Relaxed structures from a DFT study of C on Al's site at the intrinsic stacking fault on (111) in AlP (F-43m)

They can include metastable forms, forms that only their symmetry keeps from distorting, and reference structures, such as a clean host or a free molecule. Many lattices were held, and may come from another functional. Learned potentials proposed many of the starting structures, and made any amorphous part.

A periodic cell with the fault and a point defect at one site (95 Al, 1 C and 96 P atoms, charge +1), relaxed in r2SCAN:
192
Lattice="11.6084 -6.7021 0 0 13.4042 0 0 0 25.2968" pbc="T T T"
Al 9.752 -3.405 0.013
Al 3.785 -0.042 0.013
Al 1.856 3.298 0.013
Al 9.68 3.446 0.013
Al 7.824 6.66 0.013
Al 1.928 10.148 0.013
P 0 0.001 1.98
P 5.807 -3.352 2.355
P 9.668 -3.348 2.36
P 3.875 0.004 2.36
P 7.739 0 2.351
P 5.802 3.35 2.355
P 9.674 3.345 2.36
P 1.941 3.354 2.36
P 0 6.705 2.355
P 3.87 6.702 2.351
P 7.733 6.706 2.36
P 1.935 10.047 2.36
Al 1.918 -1.107 3.048
Al 0 2.216 3.049
Al 9.69 5.595 3.048
Al 5.812 -1.121 3.149
Al 9.675 -1.108 3.149
Al 7.732 2.23 3.149
Al 1.935 5.594 3.149
Al 5.797 5.581 3.149
Al 3.877 8.933 3.149
Al 7.736 -4.466 3.155
Al 3.873 2.236 3.155
Al 0 8.933 3.155
P 1.901 -1.096 5.435
P 0 2.196 5.436
P 9.708 5.606 5.435
P 7.738 -4.466 5.516
P 5.801 -1.112 5.51
P 9.672 -1.122 5.511
P 3.871 2.236 5.516
P 7.745 2.236 5.51
P 1.937 5.581 5.511
P 5.809 5.59 5.511
P 0.001 8.936 5.515
P 3.864 8.938 5.51
Al 9.678 -5.586 6.287
Al 3.847 -2.22 6.267
Al 7.734 -2.232 6.307
Al 1.931 1.116 6.287
Al 5.808 1.122 6.307
Al 9.676 1.113 6.307
Al 0.001 4.443 6.268
Al 3.875 4.47 6.307
Al 7.763 4.482 6.268
Al 1.933 7.815 6.307
Al 5.801 7.824 6.307
Al 0 11.176 6.286
P 3.856 -2.225 8.644
P 0 4.454 8.644
P 7.753 4.477 8.644
P 9.677 -5.586 8.657
P 7.737 -2.232 8.672
P 1.931 1.117 8.656
P 5.806 1.12 8.672
P 9.675 1.116 8.672
P 3.872 4.47 8.672
P 1.934 7.818 8.672
P 5.803 7.823 8.672
P 0 11.176 8.656
Al 9.675 -3.353 9.463
Al 5.793 -3.343 9.458
Al 0 0.002 9.465
Al 3.867 0.003 9.462
Al 7.739 0.002 9.471
Al 1.935 3.349 9.463
Al 5.816 3.359 9.458
Al 9.677 3.355 9.462
Al 0 6.691 9.458
Al 3.87 6.704 9.471
Al 7.742 6.705 9.463
Al 1.932 10.057 9.462
P 5.799 -3.347 11.838
P 9.675 -3.35 11.842
P 0 0.002 11.843
P 3.868 0 11.842
P 7.739 0.002 11.847
P 1.933 3.353 11.842
P 5.809 3.355 11.838
P 9.673 3.354 11.842
P 0 6.698 11.838
P 3.869 6.704 11.847
P 7.74 6.702 11.842
P 1.935 10.056 11.842
Al 9.673 -5.583 12.638
Al 3.869 -2.232 12.646
Al 7.737 -2.235 12.636
Al 1.935 1.119 12.638
Al 5.803 1.121 12.636
Al 9.676 1.118 12.636
Al 0 4.47 12.646
Al 3.871 4.468 12.636
Al 7.739 4.47 12.646
Al 1.932 7.82 12.636
Al 5.805 7.823 12.636
Al 0 11.171 12.638
P 9.672 -5.583 15.02
P 3.874 -2.236 15.031
P 7.738 -2.234 15.018
P 1.935 1.119 15.02
P 5.802 1.119 15.018
P 9.674 1.119 15.018
P 0 4.475 15.031
P 3.869 4.468 15.018
P 7.733 4.466 15.031
P 1.933 7.821 15.018
P 5.805 7.821 15.018
P -0.001 11.17 15.019
Al 5.812 -3.355 15.82
Al 9.672 -3.349 15.809
Al 0 0.001 15.799
Al 3.87 0.002 15.809
Al 7.738 0.001 15.801
Al 5.795 3.347 15.82
Al 1.936 3.353 15.809
Al 9.673 3.351 15.809
Al 0 6.714 15.82
Al 3.869 6.703 15.801
Al 7.737 6.704 15.809
Al 1.934 10.053 15.809
P 5.825 -3.363 18.203
P 9.673 -3.346 18.188
P -0.001 0.001 18.176
P 3.873 -0.002 18.188
P 7.738 0 18.177
P 5.782 3.339 18.203
P 9.669 3.349 18.188
P 1.934 3.356 18.188
P -0.001 6.728 18.203
P 3.869 6.703 18.177
P 7.734 6.7 18.188
P 1.938 10.051 18.188
Al 7.764 -4.482 19.007
Al 1.935 -1.117 18.955
Al 5.811 -1.123 18.969
Al 9.675 -1.107 18.969
Al -0.001 2.235 18.955
Al 3.843 2.22 19.007
Al 7.729 2.231 18.969
Al 1.932 5.595 18.969
Al 5.796 5.579 18.969
Al 9.672 5.585 18.955
Al 3.878 8.933 18.969
Al -0.001 8.966 19.006
P 1.944 -1.123 21.335
P 5.819 -1.129 21.346
P 9.676 -1.099 21.346
P 0 2.245 21.335
P 7.722 2.226 21.346
P 1.932 5.603 21.346
P 5.789 5.574 21.346
P 9.663 5.579 21.335
P 3.886 8.929 21.345
P 7.792 -4.499 21.409
P 3.816 2.203 21.409
P 0 8.998 21.408
Al 3.882 -2.242 22.119
Al 7.759 -2.243 22.137
Al 5.786 1.104 22.137
Al 9.671 1.139 22.137
Al 0 4.483 22.119
Al 3.849 4.459 22.137
Al 7.725 4.46 22.119
Al 1.936 7.841 22.137
Al 5.821 7.806 22.137
Al 9.752 -5.631 22.177
Al 1.856 1.071 22.177
Al 0 11.261 22.177
P 7.795 -2.278 24.507
P 3.892 -2.247 24.49
P 5.738 1.09 24.507
P 9.684 1.187 24.507
P 3.814 4.424 24.507
P 0 4.493 24.491
P 7.717 4.455 24.49
P 5.87 7.793 24.507
P 1.924 7.89 24.507
P 9.98 -5.763 24.622
P 1.629 0.94 24.622
P 0 11.524 24.622
Al 5.833 -3.368 25.289
C 0.001 0 25.288
Al 7.739 0 25.286
Al 5.776 3.334 25.289
Al 0 6.735 25.289
Al 3.869 6.702 25.286
